Relaxed structures: Pnma Sr2Sn(100) on Pca21 ZrO2(100)

1 cell of Sr2Sn(100) on 2 of ZrO2(100), with [010] along [001]; the film is strained by +0.5% and −5.0% in the plane and +2.4% along its normal. The learned potential PET-MAD placed the film on the substrate, for up to three pairs of terminations. DFT then relaxed up to 6 Å on each side of the interface, with the rest of the substrate held and the rest of the film rigid, and the same atoms of each slab alone.

The interface (56 O, 12 Sn, 24 Sr and 28 Zr atoms), relaxed in r2SCAN+rVV10:
120
Lattice="0 5.0854 0 -10.1283 0 0 0 0 57.6" pbc="T T F"
O -10.102 3.837 6.633
O -5.038 3.837 6.633
O -7.619 1.144 6.816
O -2.555 1.144 6.816
Zr -8.912 2.555 7.583
Zr -3.848 2.555 7.583
Zr -6.298 5.036 7.739
Zr -1.234 5.036 7.739
O -7.389 3.485 8.438
O -2.325 3.485 8.438
O -10.031 1.267 8.694
O -4.967 1.267 8.694
O -10.017 3.8 9.232
O -4.953 3.8 9.232
O -7.363 0.863 9.561
O -2.299 0.863 9.561
Zr -6.277 2.543 10.18
Zr -1.213 2.543 10.18
Zr -8.939 5.065 10.467
Zr -3.875 5.065 10.467
O -7.923 3.311 11.063
O -2.859 3.311 11.063
O -5.242 1.264 11.481
O -0.178 1.264 11.481
O -5.248 3.803 11.803
O -0.184 3.803 11.803
O -7.954 0.709 12.274
O -2.889 0.709 12.274
Zr -8.949 2.551 12.81
Zr -3.885 2.551 12.81
Zr -6.244 0.008 13.134
Zr -1.179 0.008 13.134
O -7.239 3.252 13.67
O -2.175 3.252 13.67
O -9.934 1.272 14.198
O -4.869 1.272 14.198
O -9.934 3.814 14.382
O -4.869 3.814 14.382
O -7.239 0.709 14.91
O -2.175 0.709 14.91
Zr -6.244 2.551 15.446
Zr -1.179 2.551 15.446
Zr -8.949 0.008 15.77
Zr -3.885 0.008 15.77
O -7.954 3.252 16.306
O -2.889 3.252 16.306
O -5.259 1.272 16.834
O -0.195 1.272 16.834
O -5.259 3.814 17.018
O -0.195 3.814 17.018
O -7.954 0.709 17.546
O -2.889 0.709 17.546
Zr -8.949 2.551 18.082
Zr -3.885 2.551 18.082
Zr -6.244 0.008 18.406
Zr -1.179 0.008 18.406
O -7.239 3.252 18.942
O -2.175 3.252 18.942
O -4.874 1.236 19.397
O -9.971 1.282 19.388
O -4.881 3.766 19.706
O -9.957 3.857 19.814
O -7.308 0.819 20.089
O -2.153 0.737 20.228
Zr -1.209 2.52 20.74
Zr -6.299 2.478 20.794
Zr -3.811 4.949 20.966
Zr -8.958 0.148 21.071
O -2.71 3.378 21.739
O -7.67 3.77 21.731
O -4.955 1.21 21.914
O -9.958 1.688 21.923
O -5.125 3.698 22.395
O -7.521 1.355 22.562
O -0.026 4.181 22.889
O -2.392 1.064 23.137
Zr -6.264 0.007 23.321
Zr -3.779 2.437 23.494
Zr -8.834 2.711 23.456
Zr -1.204 0.032 24.326
O -7.532 4.005 24.427
O -5.069 1.079 24.512
O -2.871 3.798 24.59
O -9.71 1.381 24.651
Sr -8.184 0.217 26.368
Sr -4.309 5.011 26.558
Sn -1.233 0.031 27.549
Sn -6.339 2.632 27.916
Sr -9.575 2.65 28.668
Sr -3.497 2.593 29.631
Sr -6.912 0.08 30.181
Sr -0.89 0.068 31.125
Sn -9.108 2.613 32.035
Sn -4.04 0.067 32.089
Sr -5.929 2.611 32.906
Sr -1.945 2.628 33.999
Sr -8.453 0.058 34.421
Sr -4.468 0.073 35.514
Sn -6.353 2.614 36.331
Sn -1.292 0.076 36.39
Sr -9.531 2.62 37.2
Sr -3.389 2.602 38.293
Sr -7.011 0.084 38.717
Sr -0.864 0.071 39.808
Sn -9.108 2.613 40.628
Sn -4.04 0.067 40.681
Sr -5.929 2.611 41.498
Sr -1.945 2.628 42.591
Sr -8.453 0.058 43.013
Sr -4.468 0.073 44.106
Sn -6.353 2.614 44.923
Sn -1.292 0.076 44.982
Sr -9.531 2.62 45.792
Sr -3.401 2.619 46.922
Sr -6.951 0.075 47.438
Sr -0.716 0.08 48.354
Sn -9.004 2.622 49.137
Sn -3.926 0.079 49.596
Sr -6.054 2.622 50.497
Sr -1.949 2.621 50.891

The strained slab of Pnma Sr2Sn(100) alone (12 Sn and 24 Sr atoms), relaxed in r2SCAN+rVV10:
36
Lattice="0 5.0854 0 -10.1283 0 0 0 0 38.4" pbc="T T F"
Sr -8.463 0.025 6.869
Sr -4.375 0.025 7.239
Sn -6.495 2.568 8.152
Sn -1.407 0.026 8.583
Sr -9.712 2.568 9.361
Sr -3.476 2.568 10.25
Sr -7.026 0.023 10.792
Sr -0.924 0.028 11.914
Sn -9.136 2.568 12.723
Sn -4.069 0.022 12.777
Sr -5.957 2.566 13.594
Sr -1.973 2.583 14.687
Sr -8.481 0.013 15.109
Sr -4.497 0.028 16.202
Sn -6.381 2.569 17.018
Sn -1.32 0.031 17.077
Sr -9.559 2.574 17.887
Sr -3.417 2.557 18.981
Sr -7.04 0.038 19.405
Sr -0.892 0.025 20.496
Sn -9.136 2.568 21.315
Sn -4.069 0.022 21.369
Sr -5.957 2.566 22.186
Sr -1.973 2.583 23.279
Sr -8.481 0.013 23.701
Sr -4.497 0.028 24.794
Sn -6.381 2.569 25.61
Sn -1.32 0.031 25.67
Sr -9.559 2.574 26.48
Sr -3.43 2.574 27.61
Sr -6.98 0.03 28.125
Sr -0.744 0.034 29.042
Sn -9.032 2.577 29.825
Sn -3.954 0.034 30.284
Sr -6.083 2.577 31.185
Sr -1.977 2.576 31.579
